Relaxed surfaces of Nb2InAg5Mg2 (P4mm)

Miller indices refer to the conventional cell with roughly a = 3.2 Å, c = 16.7 Å. A slab's termination, or an adsorbate's site, needn't be the most stable one. Unless it was free, the lattice is the bulk crystal's, which may come from another functional.

A (001) slab (5 Ag, 1 In, 2 Mg and 2 Nb atoms), relaxed in PBEsol with the first 4 atoms held:
10
Lattice="3.4025 0 0 0 3.4025 0 0 0 28.6526" pbc="T T F"
Ag 0 0 11.936
Ag 1.701 1.701 13.441
Mg 0 0 14.947
Ag 1.701 1.701 16.475
Ag 1.701 1.701 7.582
Ag 0 0 8.969
Mg 1.701 1.701 10.469
Nb 0 0 18.213
Nb 1.701 1.701 19.501
In 0 0 21.228
